Relaxed structures from a DFT study of the aqueous oxidation of the Si-Ge bond of Si(GeH3)F2-GeH3 (a cluster model of SiGe) by HO2⁻; 3 further explicit waters, multistep oxidation

They can include metastable forms and fragments. Learned potentials proposed many of the starting structures.

The reactants' complex (2 F, 2 Ge, 13 H, 5 O and 1 Si atoms, charge -1, singlet), relaxed in B3LYP-D4 in a continuum of water:
23
pbc="F F F"
F 0.75 0.105 -1.651
Si 0.672 1.577 -0.927
F 1.365 2.454 -2.149
Ge 2.234 1.808 0.868
Ge -1.553 2.444 -0.827
O 0.892 -2.171 0.895
O 1.919 -2.133 -0.15
O -2.518 -1.426 -0.374
O -0.912 -3.704 -0.145
O -0.383 0.033 0.767
H 3.336 2.828 0.507
H 2.896 0.458 1.195
H 1.493 2.314 2.12
H -1.646 3.773 -1.607
H -1.945 2.708 0.638
H -2.55 1.443 -1.439
H 1.573 -1.476 -0.781
H -1.87 -0.806 0.023
H -2.054 -2.293 -0.316
H -1.181 -4.346 0.528
H -0.183 -3.137 0.298
H -0.5 0.39 1.66
H 0.165 -0.843 0.869

The products' complex (2 F, 2 Ge, 13 H, 5 O and 1 Si atoms, charge -1, singlet), relaxed in B3LYP-D4 in a continuum of water:
23
pbc="F F F"
F 1.759 -0.998 -1.355
Si 0.853 0.182 -0.407
F 0.047 1.367 0.58
Ge 2.295 1.86 -1.327
Ge -0.807 -1.284 -2.621
O -0.577 -0.204 -1.173
O -2.986 -0.161 0.236
O -0.277 -1.223 3.225
O -1.815 1.002 2.563
O 1.233 -0.675 1.002
H 3.785 1.591 -0.992
H 2.012 3.314 -0.872
H 2.224 1.876 -2.876
H -2.305 -1.128 -2.93
H -0.46 -2.728 -2.231
H 0.067 -0.755 -3.767
H -2.735 0.213 1.106
H 0.303 -1.105 3.992
H 0.294 -1.024 2.441
H -2.138 -0.154 -0.263
H -1.158 1.289 1.896
H 1.762 -1.465 0.819
H -1.378 0.211 2.954

An intermediate (2 F, 2 Ge, 13 H, 5 O and 1 Si atoms, charge -1, singlet), relaxed in B3LYP-D4 in a continuum of water:
23
pbc="F F F"
F -0.757 -0.793 1.454
Si -1.033 -1.163 -0.156
F -1.618 -2.724 0.347
Ge 0.672 -2.306 -1.426
Ge -3.213 -0.518 -0.935
O -0.239 0.363 -0.697
O -0.938 1.584 -0.299
O 2.687 1.897 1.952
O -0.041 1.816 2.259
O 2.392 1.024 -0.602
H 1.523 -3.209 -0.497
H 0.003 -3.265 -2.444
H 1.665 -1.44 -2.235
H -3.187 0.492 -2.107
H -4.026 -1.739 -1.434
H -4.078 0.127 0.178
H -0.589 1.747 0.62
H 2.665 1.592 1.008
H 3.054 2.794 1.922
H -0.215 0.864 2.36
H 0.945 1.885 2.214
H 1.44 0.749 -0.649
H 2.888 0.224 -0.835

An intermediate (2 F, 2 Ge, 13 H, 5 O and 1 Si atoms, charge -1, singlet), relaxed in B3LYP-D4 in a continuum of water:
23
pbc="F F F"
F 0.302 0.379 2.575
Si 0.694 0.699 0.919
F 1.132 1.059 -0.826
Ge 1.705 -1.457 0.608
Ge 1.924 2.687 1.467
O -0.381 0.687 -2.956
O -1.618 0.684 -2.212
O -0.95 0.812 0.545
O -2.197 -1.621 0.903
O -2.086 -1.906 -1.813
H 3.251 -1.375 0.526
H 1.391 -2.478 1.732
H 1.253 -2.117 -0.72
H 1.87 3.097 2.961
H 3.427 2.542 1.115
H 1.426 3.913 0.658
H -1.772 -0.729 0.884
H 0.283 0.815 -2.232
H -1.158 0.918 -0.408
H -1.822 -0.295 -2.124
H -1.562 -2.19 1.364
H -2.945 -2.214 -2.141
H -2.165 -1.911 -0.825
